Relaxed crystal structures

Na2TeO4 (Pbam), relaxed in r2SCAN:
{"group": "Pbam", "cell": {"a": 5.685, "b": 9.886, "c": 3.097}, "sites": [["Te", "2a", 0, 0, 0], ["Na", "4h", 0.0595, 0.3113, 0.5], ["O", "4h", 0.2105, 0.0543, 0.5], ["O", "4g", 0.3644, 0.3303, 0]]}

NaLiTeO4 (P2/m), relaxed in r2SCAN:
{"group": "P2/m", "cell": {"a": 5.257, "b": 3.049, "c": 6.059, "beta": 114.36}, "sites": [["Te", "1a", 0, 0, 0], ["Li", "1e", 0.5, 0.5, 0], ["Na", "1f", 0, 0.5, 0.5], ["O", "2n", 0.2333, 0.5, 0.1967], ["O", "2m", 0.2098, 0, 0.8174]]}

Na2TeO4 (Imma), relaxed in r2SCAN:
{"group": "Imma", "cell": {"a": 6.357, "b": 6.183, "c": 9.861}, "sites": [["Te", "4a", 0, 0, 0], ["Na", "4d", 0.25, 0.25, 0.75], ["Na", "4e", 0, 0.25, 0.3478], ["O", "8h", 0, -0.0028, 0.1865], ["O", "8i", 0.2083, 0.25, -0.0012]]}

Na2TeO4 (C2/m), relaxed in r2SCAN:
{"group": "C2/m", "cell": {"a": 10.665, "b": 3.081, "c": 6.002, "beta": 111.45}, "sites": [["Te", "2b", 0, 0.5, 0], ["Na", "4i", 0.3001, 0, 0.3068], ["O", "4i", 0.0922, 0, 0.8973], ["O", "4i", 0.6377, 0, 0.2928]]}

NaLiTeO4 (Pmc21), relaxed in r2SCAN:
{"group": "Pmc2_1", "cell": {"a": 3.045, "b": 5.563, "c": 9.66}, "sites": [["Te", "2a", 0, 0.7261, 0], ["Na", "2b", 0.5, 0.8328, 0.3082], ["Li", "2b", 0.5, 0.6552, 0.7185], ["O", "2b", 0.5, 0.9429, 0.0536], ["O", "2b", 0.5, 0.5119, 0.9439], ["O", "2a", 0, 0.5886, 0.1748], ["O", "2a", 0, 0.8536, 0.8223]]}

KNaTeO4 (Pmc21), relaxed in r2SCAN:
{"group": "Pmc2_1", "cell": {"a": 3.119, "b": 6.399, "c": 10.29}, "sites": [["Te", "2a", 0, 0.719, 0], ["K", "2b", 0.5, 0.8376, 0.322], ["Na", "2b", 0.5, 0.6479, 0.7065], ["O", "2b", 0.5, 0.9095, 0.0476], ["O", "2b", 0.5, 0.5287, 0.9528], ["O", "2a", 0, 0.6085, 0.1656], ["O", "2a", 0, 0.825, 0.8327]]}

NaCaSbO4 (Pmc21), relaxed in r2SCAN:
{"group": "Pmc2_1", "cell": {"a": 3.187, "b": 5.708, "c": 9.761}, "sites": [["Sb", "2a", 0, 0.7537, 0], ["Na", "2b", 0.5, 0.8143, 0.317], ["Ca", "2b", 0.5, 0.6834, 0.6862], ["O", "2b", 0.5, 0.9706, 0.051], ["O", "2b", 0.5, 0.5381, 0.9482], ["O", "2a", 0, 0.6082, 0.178], ["O", "2a", 0, 0.877, 0.8162]]}

Na2TeO4 (P2/c), relaxed in r2SCAN:
{"group": "P2/c", "cell": {"a": 6.966, "b": 6.662, "c": 5.266, "beta": 121.09}, "sites": [["Te", "2e", 0, 0.1277, 0.25], ["Na", "2e", 0, 0.607, 0.25], ["Na", "2f", 0.5, 0.7376, 0.25], ["O", "4g", 0.1694, 0.9042, 0.1881], ["O", "4g", 0.2039, 0.3169, 0.2742]]}

Na2CaTe2O8 (P2), relaxed in r2SCAN:
{"group": "P2", "cell": {"a": 6.774, "b": 6.812, "c": 5.298, "beta": 123.43}, "sites": [["Te", "1a", 0, 0.135, 0], ["Te", "1b", 0, 0.8863, 0.5], ["Na", "1a", 0, 0.6205, 0], ["Ca", "1b", 0, 0.4064, 0.5], ["Na", "1d", 0.5, 0.8649, -0.5], ["O", "2e", 0.179, 0.918, 0.9498], ["O", "2e", 0.1843, 0.0988, 0.4514], ["O", "2e", 0.1939, 0.3243, 0.997], ["O", "2e", 0.2003, 0.6955, 0.5094]]}

Na2TeO4 (Pbam), relaxed in PBEsol:
{"group": "Pbam", "cell": {"a": 5.721, "b": 9.923, "c": 3.107}, "sites": [["Te", "2a", 0, 0, 0], ["Na", "4h", 0.0608, 0.3111, 0.5], ["O", "4h", 0.2113, 0.0544, 0.5], ["O", "4g", 0.365, 0.3298, 0]]}
